Relaxed structures from a DFT study of an O vacancy in amorphous InGaZnO4

They can include metastable forms and reference structures, such as a clean host or a free molecule. Learned potentials proposed many of the starting structures, and made any amorphous part.

A periodic cell (Ga24In24O95Zn24, charge +2), relaxed in r2SCAN:
167
Lattice="12.855 0 0 0 12.855 0 0 0 12.855" pbc="T T T"
O 5.38 7.565 0.195
O 2.958 10.014 0.295
In 2.966 7.967 0.409
O 8.245 7.407 0.567
O 0.904 7.891 0.631
Zn 11.274 10.368 1.023
In 7.954 11.617 0.987
Zn 7.92 3.407 1.113
O 0.909 4.004 1.078
O 0.221 11.213 1.101
Ga 5.909 0.837 1.175
Ga 6.607 8.6 1.279
Zn 4.299 11.108 1.27
In 5.103 5.787 1.354
Zn 0.619 0.429 1.49
In 11.751 4.147 1.508
Ga 10.297 1.176 1.58
Zn 2.571 3.042 1.559
O 9.883 3.011 1.745
O 11.311 6.108 1.683
O 4.416 1.788 1.825
Zn 9.55 6.79 1.901
O 6.643 4.602 2.024
O 3.447 6.933 2.133
Zn 12.777 7.181 2.105
O 2.675 11.992 2.138
O 6.15 12.092 2.077
O 7.088 1.966 2.242
O 5.207 9.581 2.167
O 7.866 9.807 2.229
O 9.179 12.818 2.409
O 3.761 4.322 2.636
O 11.822 0.875 2.669
O 1.679 1.653 2.748
In 1.379 10.491 2.796
O 6.227 7.109 2.859
O 10.635 10.425 2.903
In 5.531 3.117 3.153
O 0.308 8.634 3.335
In 3.425 0.638 3.361
O 8.952 5.344 3.353
Ga 2.91 5.694 3.45
O 9.958 7.883 3.514
Zn 4.585 8.217 3.502
Ga 9.131 9.494 3.5
O 1.109 6.129 3.644
Zn 8.081 0.981 3.691
Zn 9.729 3.579 3.716
O 11.8 3.744 3.711
Ga 7.127 5.719 3.749
In 6.28 10.833 3.741
Zn 11.002 12.205 3.682
O 2.793 9.342 3.848
In 0.223 2.012 4.194
O 0.005 11.253 4.229
Zn 11.744 9.484 4.31
Ga 1.713 7.928 4.44
O 4.465 12.038 4.504
O 4.472 2.023 4.653
Ga 0.032 4.974 4.67
O 8.87 2.344 4.838
O 6.356 4.318 4.775
O 3.402 6.895 4.822
O 8.097 9.992 4.945
O 7.129 12.607 4.91
In 9.824 6.436 5.004
O 5.378 9.384 5.023
O 1.225 3.672 5.167
Zn 3.683 10.431 5.244
O 7.747 6.758 5.373
O 10.345 12.361 5.464
O 11.799 6.096 5.59
O 0.684 0.79 5.785
In 5.417 0.515 5.864
Zn 4.917 3.648 5.948
Ga 0.521 11.836 5.889
Zn 8.539 11.76 5.904
O 10.956 9.042 5.999
O 1.168 8.185 6.162
In 6.946 8.584 6.166
O 2.147 11.046 6.291
In 7.987 3.004 6.606
O 9.442 4.945 6.553
Zn 10.589 0.89 6.701
O 3.565 4.708 6.664
Zn 12.257 7.755 6.743
Ga 1.963 3.816 6.912
O 5.872 2.277 6.989
In 3.931 6.761 6.963
Ga 7.766 5.886 7.188
Ga 1.995 9.465 7.191
Ga 10.751 10.41 7.237
O 5.992 6.917 7.324
O 12.322 11.372 7.331
O 3.821 9.073 7.418
O 8.804 1.287 7.492
Zn 11.308 5.133 7.512
O 0.567 4.734 7.647
O 9.111 11.145 7.632
O 11.83 1.933 7.651
O 2.496 2.247 7.735
O 4.708 12.656 7.683
Zn 0.836 1.19 7.832
O 6.841 9.713 7.929
O 8.481 7.365 8.029
O 7.362 4.338 8.122
O 11.765 6.897 8.344
In 5.062 10.7 8.276
In 4.411 1.878 8.561
O 2.665 6.841 8.614
O 1.373 9.433 8.866
O 11.043 9.661 8.946
Zn 6.859 7.796 9.082
In 10.103 7.839 9.232
Ga 8.167 10.72 9.177
Ga 8.627 1.138 9.289
Ga 11.501 2.688 9.275
In 0.937 5.914 9.318
O 1.094 12.638 9.258
O 11.318 4.509 9.428
In 12.742 10.763 9.463
In 3.12 8.563 9.744
Zn 2.817 12.051 9.784
O 6.98 1.788 9.885
O 4.704 3.529 9.882
O 6.48 11.307 9.924
O 3.891 10.518 10.043
O 9.941 2.134 10.072
In 6.765 3.94 10.13
O 8.889 12.339 10.142
O 0.148 2.185 10.209
O 5.357 8.273 10.177
O 8.543 9.159 10.165
O 4.107 0.698 10.314
O 6.708 6.022 10.613
O 1.834 4.553 10.725
O 11.806 12.136 10.845
In 6.144 0.189 11.006
Ga 0.317 0.51 11.012
Ga 11.189 5.49 11.001
O 9.766 6.649 10.991
O 12.631 6.677 10.984
Ga 3.523 4.033 11.205
Zn 5.823 9.873 11.152
Ga 5.094 6.767 11.349
O 0.54 9.75 11.344
O 3.212 7.267 11.357
Ga 10.135 12.436 11.517
O 1.943 12.415 11.731
Zn 9.779 2.846 11.864
In 0.67 3.3 11.96
Zn 8.159 5.994 11.961
Ga 3.317 0.816 12.052
O 8.142 3.971 12.07
Ga 12.649 8.187 12.059
O 11.379 4.069 12.194
O 4.62 5.085 12.25
In 9.059 8.998 12.178
O 2.913 2.584 12.345
O 10.168 1.06 12.623
Ga 1.429 10.802 12.553
O 7.256 0.496 12.726
O 0.262 1.336 12.712
O 7.028 9.881 12.65
O 9.7 11.069 12.748
O 11.049 8.723 12.836
O 4.693 12.705 12.764

A periodic cell (Ga24In24O95Zn24, charge +2), relaxed in HSE06:
167
Lattice="12.855 0 0 0 12.855 0 0 0 12.855" pbc="T T T"
O 5.383 7.58 0.197
In 2.904 7.93 0.394
O 8.257 7.411 0.543
O 2.773 9.97 0.526
O 0.866 7.745 0.572
Zn 11.253 10.356 1.024
In 7.965 11.624 0.997
Zn 7.907 3.424 1.098
O 0.881 3.99 1.069
O 0.183 11.211 1.106
Ga 5.91 0.83 1.19
Ga 6.602 8.624 1.271
Zn 4.238 11.118 1.283
In 5.102 5.816 1.352
Zn 0.65 0.432 1.516
In 11.737 4.15 1.496
Ga 10.308 1.179 1.594
Zn 2.556 3.062 1.568
O 9.893 3.012 1.741
O 11.292 6.088 1.733
O 4.427 1.788 1.835
Zn 9.536 6.794 1.903
O 6.627 4.626 2.003
O 3.443 6.951 2.125
Zn 12.781 7.149 2.11
O 6.215 12.122 2.115
O 7.077 1.992 2.228
O 5.212 9.632 2.154
O 7.869 9.805 2.219
O 2.63 12.056 2.161
O 9.183 12.833 2.414
O 3.75 4.343 2.628
O 11.836 0.878 2.675
In 1.402 10.473 2.744
O 1.689 1.696 2.782
O 6.219 7.138 2.846
O 10.622 10.417 2.909
In 5.526 3.143 3.134
O 0.331 8.623 3.308
In 3.426 0.675 3.371
O 8.922 5.348 3.358
Ga 2.916 5.716 3.446
O 9.937 7.879 3.524
Zn 4.575 8.258 3.475
Ga 9.12 9.488 3.5
Zn 8.05 0.983 3.682
Zn 9.712 3.579 3.711
O 11.797 3.731 3.706
Ga 7.104 5.745 3.743
O 1.114 6.119 3.659
In 6.28 10.853 3.746
Zn 11.021 12.197 3.678
O 2.788 9.354 3.848
In 0.222 2.018 4.204
O 0.031 11.232 4.204
Zn 11.764 9.484 4.284
Ga 1.714 7.94 4.446
O 4.463 12.073 4.496
O 4.498 2.035 4.647
O 6.277 4.379 4.731
Ga 0.016 4.968 4.659
O 8.786 2.383 4.827
O 3.391 6.907 4.823
O 8.08 9.993 4.933
O 7.123 12.61 4.934
In 9.808 6.422 4.991
O 5.372 9.412 5.011
O 1.178 3.668 5.213
Zn 3.671 10.469 5.217
O 7.742 6.781 5.37
O 10.349 12.371 5.453
O 11.777 6.075 5.584
O 0.675 0.773 5.767
In 5.42 0.531 5.864
Zn 4.916 3.648 5.946
Zn 8.556 11.745 5.888
Ga 0.522 11.821 5.865
O 10.98 9.061 5.981
In 6.922 8.594 6.148
O 1.164 8.203 6.164
O 2.147 11.046 6.287
O 9.411 4.948 6.535
In 7.998 2.995 6.636
Zn 10.608 0.851 6.738
O 3.554 4.709 6.663
Zn 12.247 7.744 6.732
Ga 1.957 3.821 6.931
In 3.929 6.75 6.949
O 5.862 2.278 7.004
Ga 7.765 5.891 7.171
Ga 2.007 9.473 7.191
Ga 10.771 10.403 7.234
O 5.977 6.925 7.295
O 12.331 11.378 7.324
O 3.83 9.087 7.437
O 8.836 1.311 7.52
Zn 11.299 5.146 7.521
O 9.129 11.136 7.625
O 11.856 1.901 7.668
O 2.503 2.247 7.739
O 0.588 4.744 7.706
O 4.717 12.659 7.676
Zn 0.857 1.161 7.819
O 6.841 9.72 7.911
O 8.462 7.356 8.039
O 7.351 4.344 8.11
O 11.708 6.903 8.321
In 5.082 10.717 8.274
In 4.4 1.867 8.569
O 2.687 6.856 8.607
O 1.417 9.479 8.876
O 11.063 9.653 8.934
Zn 6.834 7.798 9.038
In 10.085 7.847 9.222
Ga 8.195 10.729 9.173
Ga 8.65 1.132 9.311
Ga 11.518 2.662 9.279
O 1.106 12.628 9.275
O 11.25 4.466 9.395
In 1.014 5.896 9.353
In 12.746 10.757 9.46
In 3.164 8.577 9.709
Zn 2.828 12.03 9.81
O 7.013 1.788 9.908
O 4.716 3.493 9.908
O 6.507 11.328 9.909
O 3.934 10.515 10.048
O 9.988 2.074 10.101
In 6.767 3.933 10.115
O 8.921 12.329 10.14
O 0.155 2.181 10.232
O 5.382 8.266 10.178
O 8.566 9.18 10.169
O 4.127 0.688 10.338
O 6.687 5.988 10.628
O 1.86 4.535 10.756
Ga 11.189 5.471 10.944
O 12.63 6.657 10.925
O 11.831 12.12 10.863
In 6.149 0.192 11.004
Ga 0.338 0.498 11.012
O 9.778 6.637 10.96
Zn 5.882 9.869 11.123
Ga 3.545 4.005 11.234
O 3.229 7.32 11.343
O 0.532 9.719 11.344
Ga 5.101 6.776 11.361
Ga 10.157 12.437 11.524
O 1.966 12.367 11.736
Zn 9.798 2.84 11.866
Zn 8.174 5.992 11.933
In 0.675 3.286 11.968
Ga 12.625 8.151 12.03
Ga 3.32 0.791 12.076
O 8.159 3.963 12.058
O 11.395 4.08 12.175
In 9.054 9.01 12.179
O 4.584 5.116 12.266
O 2.937 2.562 12.362
O 10.19 1.051 12.641
O 7.045 9.888 12.647
Ga 1.364 10.792 12.56
O 7.23 0.479 12.724
O 0.334 1.313 12.709
O 9.693 11.075 12.75
O 11.042 8.722 12.807
O 4.679 12.669 12.801

A periodic cell (Ga24In24O95Zn24, charge +2), relaxed in r2SCAN:
167
Lattice="12.855 0 0 0 12.855 0 0 0 12.855" pbc="T T T"
O 5.366 7.623 0.203
In 2.901 7.924 0.403
O 8.225 7.431 0.547
O 0.854 7.713 0.598
O 2.674 9.96 0.655
In 7.917 11.667 0.947
Zn 11.23 10.371 1.018
Zn 7.902 3.426 1.106
O 0.879 3.955 1.072
O 0.148 11.222 1.065
Ga 5.836 0.872 1.168
Ga 6.575 8.665 1.267
Zn 4.197 11.171 1.272
In 5.117 5.837 1.364
Zn 0.771 0.382 1.546
Zn 2.623 3.083 1.548
In 11.728 4.156 1.496
Ga 10.312 1.179 1.58
O 9.876 3.008 1.74
O 11.281 6.108 1.674
O 4.404 1.829 1.893
Zn 9.531 6.818 1.877
O 6.655 4.648 2.03
O 3.447 6.968 2.149
Zn 12.765 7.138 2.144
O 5.173 9.664 2.145
O 6.15 12.144 2.07
O 7.07 1.995 2.216
O 7.85 9.846 2.202
O 2.574 12.117 2.176
O 9.165 12.844 2.371
O 11.884 0.877 2.597
O 3.785 4.37 2.641
In 1.412 10.434 2.681
O 1.699 1.76 2.785
O 6.223 7.168 2.861
O 10.623 10.45 2.899
In 5.548 3.158 3.173
O 8.951 5.379 3.349
O 0.322 8.619 3.315
In 3.399 0.713 3.429
Ga 2.926 5.722 3.467
O 9.954 7.915 3.481
Zn 4.571 8.276 3.479
Ga 9.116 9.521 3.473
Zn 8.065 1.001 3.658
Zn 9.705 3.611 3.714
O 11.783 3.761 3.709
Ga 7.129 5.768 3.747
O 1.118 6.128 3.655
In 6.276 10.885 3.725
Zn 11.074 12.214 3.657
O 2.794 9.368 3.86
In 0.204 2.039 4.179
O 0.037 11.229 4.173
Zn 11.752 9.487 4.275
Ga 1.718 7.953 4.453
O 4.47 12.096 4.504
O 4.492 2.075 4.695
Ga 0.029 4.981 4.673
O 8.826 2.373 4.817
O 6.344 4.381 4.779
O 3.396 6.926 4.837
O 8.095 10.021 4.923
O 7.134 12.635 4.91
In 9.841 6.479 4.986
O 5.379 9.434 5.009
O 1.204 3.676 5.185
Zn 3.684 10.486 5.214
O 7.767 6.801 5.363
O 10.361 12.41 5.412
O 11.809 6.121 5.581
O 0.667 0.779 5.742
Ga 0.527 11.818 5.836
In 5.437 0.552 5.884
Zn 8.569 11.779 5.868
Zn 4.938 3.679 5.977
O 10.956 9.024 5.965
In 6.944 8.614 6.146
O 1.167 8.243 6.17
O 2.173 11.094 6.282
O 9.458 4.965 6.524
In 8.005 3.006 6.618
Zn 10.593 0.861 6.729
O 3.565 4.732 6.668
Zn 12.267 7.76 6.741
Ga 1.965 3.839 6.911
O 5.884 2.303 7.02
In 3.949 6.779 6.96
Ga 7.792 5.903 7.165
Ga 2.033 9.511 7.176
Ga 10.765 10.383 7.214
O 6.01 6.939 7.307
O 12.341 11.338 7.29
O 3.855 9.097 7.423
O 8.805 1.284 7.506
Zn 11.31 5.139 7.505
O 0.568 4.751 7.649
O 9.144 11.156 7.598
Zn 0.856 1.173 7.749
O 11.841 1.884 7.692
O 2.491 2.264 7.721
O 4.697 12.687 7.7
O 6.88 9.734 7.918
O 8.509 7.37 8.024
O 7.396 4.36 8.114
In 5.116 10.733 8.249
O 11.782 6.899 8.343
In 4.391 1.91 8.584
O 2.657 6.884 8.592
O 1.483 9.561 8.876
O 11.063 9.65 8.924
Zn 6.898 7.794 9.073
In 10.12 7.831 9.243
Ga 8.211 10.752 9.164
O 1.114 12.665 9.191
Ga 8.582 1.119 9.306
Ga 11.468 2.647 9.299
In 0.957 5.923 9.314
O 11.289 4.468 9.392
In 12.752 10.747 9.45
In 3.186 8.588 9.708
Zn 2.854 12.02 9.731
O 4.737 3.589 9.846
O 6.934 1.775 9.886
O 6.529 11.396 9.895
O 9.879 2.149 10.078
In 6.797 3.95 10.115
O 4 10.526 10.052
O 8.995 12.329 10.108
O 5.406 8.284 10.162
O 8.563 9.179 10.152
O 3.967 0.767 10.355
O 0.033 2.151 10.358
O 6.736 6.037 10.606
O 1.884 4.545 10.683
Ga 0.443 0.436 10.936
O 11.896 12.094 10.907
In 5.965 0.231 11.01
Ga 11.174 5.429 10.97
O 9.778 6.62 10.978
O 12.616 6.603 10.97
Zn 5.849 9.929 11.091
Ga 3.591 4.073 11.203
O 3.238 7.33 11.343
O 0.488 9.607 11.315
Ga 5.135 6.815 11.357
Ga 10.199 12.437 11.509
O 1.995 12.115 11.568
Zn 9.781 2.84 11.875
In 0.752 3.318 11.955
Zn 8.17 6.006 11.96
Ga 3.049 0.837 12.14
O 8.154 3.976 12.07
Ga 12.577 8.087 12.073
O 11.398 4.034 12.187
O 4.65 5.165 12.248
In 9.028 9.031 12.174
O 3.085 2.709 12.395
Ga 1.301 10.705 12.519
O 10.344 1.071 12.611
O 1.004 1.214 12.631
O 7.012 9.926 12.622
O 7.151 0.521 12.686
O 9.681 11.1 12.735
O 11.005 8.711 12.846
O 4.521 12.753 12.815

A periodic cell (Ga24In24O95Zn24, charge +2), relaxed in HSE06:
167
Lattice="12.855 0 0 0 12.855 0 0 0 12.855" pbc="T T T"
O 5.385 7.623 0.204
In 2.872 7.909 0.391
O 8.25 7.434 0.527
O 0.841 7.663 0.566
O 2.644 9.934 0.668
Zn 11.225 10.363 1.019
In 7.93 11.668 0.958
Zn 7.886 3.438 1.092
O 0.855 3.922 1.07
O 0.148 11.206 1.073
Ga 5.838 0.859 1.176
Ga 6.577 8.682 1.256
Zn 4.162 11.158 1.263
In 5.119 5.854 1.358
In 11.719 4.159 1.487
Zn 0.772 0.383 1.555
Ga 10.319 1.183 1.589
Zn 2.614 3.083 1.556
O 9.886 3.01 1.737
O 11.281 6.093 1.733
O 4.407 1.819 1.895
Zn 9.533 6.824 1.883
O 6.637 4.659 2.015
O 3.446 6.976 2.131
Zn 12.782 7.128 2.139
O 5.181 9.691 2.133
O 6.206 12.164 2.102
O 7.054 2.012 2.201
O 7.851 9.842 2.195
O 2.562 12.11 2.193
O 9.168 0.004 2.377
O 11.889 0.875 2.603
O 3.772 4.38 2.631
In 1.401 10.435 2.692
O 1.709 1.754 2.806
O 6.216 7.178 2.853
O 10.61 10.441 2.901
In 5.536 3.171 3.153
O 0.33 8.613 3.314
In 3.411 0.713 3.419
O 8.926 5.38 3.354
Ga 2.93 5.739 3.457
O 9.935 7.912 3.501
Zn 4.567 8.299 3.458
Ga 9.103 9.516 3.473
Zn 8.033 1.001 3.652
Zn 9.693 3.606 3.708
O 11.785 3.741 3.704
Ga 7.109 5.779 3.742
O 1.122 6.12 3.66
In 6.271 10.897 3.729
Zn 11.066 12.209 3.658
O 2.785 9.369 3.855
In 0.214 2.038 4.184
O 0.03 11.219 4.175
Zn 11.746 9.479 4.264
Ga 1.717 7.957 4.462
O 4.465 12.109 4.503
O 4.509 2.07 4.679
O 6.275 4.421 4.74
Ga 0.016 4.975 4.656
O 8.748 2.409 4.807
O 3.386 6.93 4.834
O 8.078 10.021 4.914
O 7.123 12.634 4.93
In 9.823 6.459 4.977
O 5.377 9.447 4.994
O 1.167 3.674 5.215
Zn 3.672 10.498 5.2
O 7.759 6.812 5.364
O 10.352 12.43 5.41
O 11.789 6.103 5.568
O 0.649 0.769 5.735
Ga 0.514 11.811 5.835
In 5.432 0.56 5.88
Zn 8.576 11.766 5.86
Zn 4.93 3.675 5.965
O 10.973 9.043 5.969
In 6.923 8.619 6.13
O 1.167 8.242 6.178
O 2.154 11.08 6.271
O 9.436 4.971 6.518
In 8.003 2.996 6.639
O 3.557 4.735 6.666
Zn 12.258 7.745 6.73
Zn 10.607 0.838 6.763
Ga 1.96 3.847 6.921
In 3.944 6.772 6.95
O 5.866 2.3 7.027
Ga 7.791 5.907 7.156
Ga 2.035 9.509 7.184
Ga 10.775 10.38 7.227
O 5.994 6.947 7.284
O 12.334 11.358 7.301
O 3.857 9.113 7.42
O 8.829 1.31 7.531
Zn 11.304 5.149 7.516
O 9.151 11.15 7.601
Zn 0.869 1.158 7.749
O 11.861 1.867 7.712
O 2.494 2.27 7.722
O 0.59 4.769 7.688
O 4.705 12.685 7.688
O 6.874 9.737 7.902
O 8.491 7.362 8.037
O 7.382 4.362 8.1
In 5.128 10.744 8.243
O 11.736 6.905 8.329
In 4.377 1.901 8.584
O 2.676 6.902 8.592
O 1.506 9.588 8.888
O 11.079 9.645 8.927
Zn 6.868 7.803 9.032
In 10.103 7.84 9.233
Ga 8.226 10.761 9.168
O 1.123 12.659 9.209
Ga 8.606 1.126 9.326
Ga 11.49 2.633 9.31
In 1.014 5.916 9.337
O 11.266 4.443 9.378
In 12.757 10.745 9.455
In 3.212 8.602 9.695
Zn 2.863 12.01 9.754
O 6.967 1.785 9.908
O 4.741 3.557 9.865
O 6.544 11.408 9.887
O 4.027 10.525 10.035
O 9.921 2.114 10.102
In 6.791 3.949 10.099
O 9.01 12.33 10.112
O 5.42 8.28 10.167
O 8.584 9.2 10.158
O 3.995 0.757 10.365
O 0.049 2.147 10.378
O 6.718 6.008 10.617
O 1.899 4.538 10.709
Ga 0.455 0.429 10.943
Ga 11.189 5.429 10.932
O 12.628 6.605 10.933
O 11.907 12.094 10.913
In 5.984 0.238 11.003
O 9.796 6.615 10.95
Zn 5.885 9.927 11.076
Ga 3.604 4.058 11.222
O 3.254 7.367 11.338
O 0.483 9.609 11.319
Ga 5.139 6.82 11.364
Ga 10.211 12.442 11.515
O 2.006 12.104 11.583
Zn 9.8 2.846 11.879
Zn 8.187 6.005 11.932
In 0.761 3.308 11.961
Ga 12.572 8.083 12.05
O 8.167 3.972 12.062
Ga 3.062 0.825 12.151
O 11.412 4.057 12.178
In 9.031 9.042 12.176
O 4.62 5.187 12.258
O 3.092 2.696 12.402
Ga 1.292 10.701 12.526
O 10.346 1.066 12.626
O 1.027 1.201 12.633
O 7.028 9.93 12.621
O 7.136 0.496 12.686
O 9.681 11.105 12.739
O 11.006 8.712 12.824
O 4.521 12.738 12.835

A periodic cell (Ga24In24O95Zn24, charge +2), relaxed in r2SCAN:
167
Lattice="12.855 0 0 0 12.855 0 0 0 12.855" pbc="T T T"
O 5.3 7.598 0.14
O 0.867 7.531 0.385
In 2.901 7.887 0.367
O 8.262 7.32 0.561
O 2.704 9.924 0.563
O 0.799 3.982 1.003
Zn 11.306 10.295 0.993
O 0.197 11.186 0.995
In 8.026 11.534 1.016
Zn 4.321 11.084 1.206
Ga 6.16 0.885 1.332
In 5.096 5.795 1.317
Ga 6.628 8.545 1.278
Zn 0.64 0.379 1.438
O 9.921 2.922 1.357
In 11.642 4.14 1.43
Ga 10.334 1.103 1.511
Zn 2.445 3.072 1.52
O 11.209 6.093 1.622
O 6.456 4.383 1.675
O 4.572 1.706 1.783
Zn 8.182 3.616 1.793
Zn 12.691 7.155 1.943
Zn 9.445 6.638 2.049
O 2.694 12.061 2.036
O 3.431 6.928 2.123
O 5.217 9.584 2.106
O 6.261 12.06 2.085
O 7.881 9.729 2.279
O 9.242 12.785 2.448
O 7.203 1.977 2.543
O 11.841 0.763 2.624
O 3.634 4.279 2.588
In 1.491 10.454 2.607
O 1.695 1.643 2.692
O 6.252 7.072 2.777
O 10.653 10.33 2.869
In 5.475 3.169 3.089
O 0.351 8.611 3.11
O 8.756 5.067 3.164
In 3.476 0.65 3.28
Ga 2.828 5.668 3.395
Zn 4.54 8.236 3.417
O 11.797 3.608 3.54
Ga 9.164 9.415 3.542
O 1.012 6.1 3.593
O 9.902 7.751 3.614
In 6.343 10.817 3.732
Zn 10.977 12.126 3.668
Zn 8.287 1.013 3.844
O 2.772 9.338 3.848
Ga 7.197 5.855 3.869
In 0.195 1.954 4.104
O 0.115 11.218 4.122
Zn 11.894 9.487 4.215
Ga 1.633 7.92 4.363
O 4.505 12.035 4.444
Zn 9.871 4.043 4.543
Ga 12.813 4.871 4.498
O 4.449 2.036 4.617
O 6.176 4.5 4.642
O 3.277 6.88 4.762
O 5.388 9.336 4.936
O 8.116 9.998 4.964
O 7.158 12.646 4.951
O 9.259 2.212 5.072
O 1.127 3.63 5.188
Zn 3.732 10.425 5.183
O 7.848 6.918 5.326
O 11.381 5.419 5.454
O 10.383 12.162 5.548
In 10.022 7.062 5.603
O 0.652 0.787 5.735
In 5.393 0.528 5.827
O 10.934 9.108 5.829
Ga 0.627 11.835 5.775
Zn 4.903 3.654 5.873
O 0.982 8.253 6.042
Zn 8.431 11.748 6.018
O 8.913 4.725 6.222
In 6.901 8.618 6.201
O 2.248 11.097 6.28
Zn 10.4 1.086 6.436
O 3.537 4.683 6.592
In 7.945 2.91 6.77
In 3.849 6.741 6.825
O 5.853 2.308 6.939
Ga 1.958 3.792 6.867
Ga 10.749 10.634 6.933
Ga 2.004 9.459 7.03
Ga 7.596 5.796 7.051
O 5.891 6.827 7.164
O 12.47 11.222 7.194
O 3.788 9.017 7.288
Zn 11.686 5.129 7.423
Zn 12.345 8.315 7.362
O 8.696 1.133 7.536
O 11.715 1.98 7.541
O 10.973 6.952 7.56
O 0.752 4.904 7.723
O 9.144 11.105 7.67
O 4.673 12.724 7.67
Zn 0.722 1.234 7.752
O 2.448 2.25 7.762
O 6.787 9.941 7.787
O 8.21 7.365 7.937
O 7.283 4.354 8.214
In 4.98 10.744 8.272
In 4.432 1.895 8.576
O 2.893 6.787 8.645
O 1.116 9.113 8.588
O 11.172 9.471 8.633
Zn 6.574 7.383 9.035
In 9.842 7.895 9.097
Ga 8.076 10.737 9.132
Ga 11.348 2.665 9.2
O 11.194 4.51 9.203
O 0.951 12.652 9.172
Ga 8.556 1.062 9.347
In 12.75 10.712 9.339
In 1.344 5.797 9.502
Zn 2.743 12.272 9.633
In 3.018 8.612 9.654
O 3.533 10.583 9.729
O 6.878 1.67 9.879
O 4.72 3.498 9.936
O 6.373 11.239 9.97
O 9.844 2.12 10.076
O 12.852 2.15 10.149
O 5.255 8.324 10.094
In 6.793 3.892 10.188
O 8.513 9.226 10.173
O 8.82 12.258 10.172
O 4.055 0.721 10.336
O 6.579 6.079 10.594
O 12.569 6.714 10.559
O 1.893 4.363 10.82
Ga 11.122 5.481 10.779
O 11.791 11.978 10.792
Ga 0.223 0.461 10.942
O 9.742 6.721 10.875
In 6.092 0.116 11.093
Zn 6.226 9.618 11.077
O 0.706 9.636 11.162
Ga 3.58 3.85 11.328
Ga 4.957 6.774 11.311
O 3.083 7.295 11.262
Ga 10.124 12.296 11.493
O 1.898 12.367 11.654
O 8.174 4.041 11.781
Ga 12.702 8.09 11.84
In 0.541 3.221 11.925
Zn 8.131 5.962 11.93
Zn 9.686 2.8 11.95
O 11.366 4.132 12.025
Ga 3.308 0.692 12.112
O 4.466 5.15 12.249
In 9.155 8.858 12.172
O 2.92 2.461 12.448
Ga 1.384 10.765 12.446
O 10.197 0.919 12.553
O 0.218 1.262 12.649
O 11.178 8.703 12.683
O 7.167 9.773 12.683
O 4.685 12.518 12.716
O 7.297 0.458 12.775
O 9.727 10.956 12.755
